Relaxed structures: Fm-3m Cu(100) on P-4m2 AlGaAs2(001) [zincblende (100)]

5 cells of Cu(100) on 2 of AlGaAs2(001), with [031] along [110]; the film is strained by +0.1% and +0.1% in the plane and −0.1% along its normal. The learned potential PET-MAD placed the film on the substrate, for up to three pairs of terminations. DFT then relaxed up to 6 Å on each side of the interface, with the rest of the substrate held and the rest of the film rigid, and the same atoms of each slab alone.

The slab of P-4m2 AlGaAs2(001) [zincblende (100)] alone (8 Al, 16 As and 8 Ga atoms), relaxed in r2SCAN+rVV10:
32
Lattice="3.9959 3.9959 0 -3.9959 3.9959 0 0 0 33.6" pbc="T T F"
Ga 0 0 6.733
As -0.003 2.283 6.782
As 0 5.709 6.785
Al -1.999 5.991 8.277
Al 1.997 5.99 8.278
As -2.003 3.994 9.715
As 2.004 3.992 9.714
Ga 0 0 11.128
Ga 0 3.996 11.128
As 0 1.998 12.549
As 0 5.994 12.549
Al -1.998 1.998 13.963
Al 1.998 1.998 13.963
As -1.998 3.996 15.379
As 1.998 3.996 15.379
Ga 0 0 16.799
Ga 0 3.996 16.799
As 0 1.998 18.22
As 0 5.994 18.22
Al -1.998 1.998 19.635
Al 1.998 1.998 19.635
As -1.998 3.996 21.05
As 1.998 3.996 21.05
Ga 0 0.001 22.47
Ga 0 3.997 22.466
As 0 2.002 23.884
As 0 5.992 23.884
Al -1.998 1.999 25.315
Al 1.998 2 25.314
As -2.279 3.998 26.822
As 2.278 3.998 26.822
Ga -0.001 3.998 26.921

The strained slab of Fm-3m Cu(100) alone (35 Cu atoms), relaxed in r2SCAN+rVV10:
35
Lattice="3.9959 3.9959 0 -3.9959 3.9959 0 0 0 24" pbc="T T F"
Cu 0.787 2.405 6.728
Cu -1.611 3.205 6.728
Cu 3.984 4.004 6.728
Cu 1.586 4.803 6.728
Cu -0.812 5.602 6.728
Cu -0.812 1.606 8.451
Cu 2.385 3.205 8.451
Cu -0.012 4.004 8.451
Cu -2.41 4.803 8.452
Cu 0.787 6.402 8.451
Cu 0.787 2.406 10.227
Cu -1.61 3.205 10.227
Cu 3.984 4.004 10.228
Cu 1.586 4.803 10.227
Cu -0.811 5.602 10.227
Cu -0.811 1.607 12
Cu 2.386 3.205 12
Cu -0.012 4.004 12
Cu -2.409 4.804 12
Cu 0.787 6.402 12
Cu 0.788 2.406 13.75
Cu -1.61 3.206 13.75
Cu 3.984 4.005 13.75
Cu 1.587 4.804 13.75
Cu -0.811 5.603 13.75
Cu -0.813 1.605 15.525
Cu 2.384 3.203 15.525
Cu -0.013 4.002 15.525
Cu -2.411 4.801 15.525
Cu 0.786 6.4 15.525
Cu 0.786 2.403 17.24
Cu -1.611 3.202 17.24
Cu 3.983 4.001 17.24
Cu 1.586 4.801 17.24
Cu -0.812 5.6 17.24
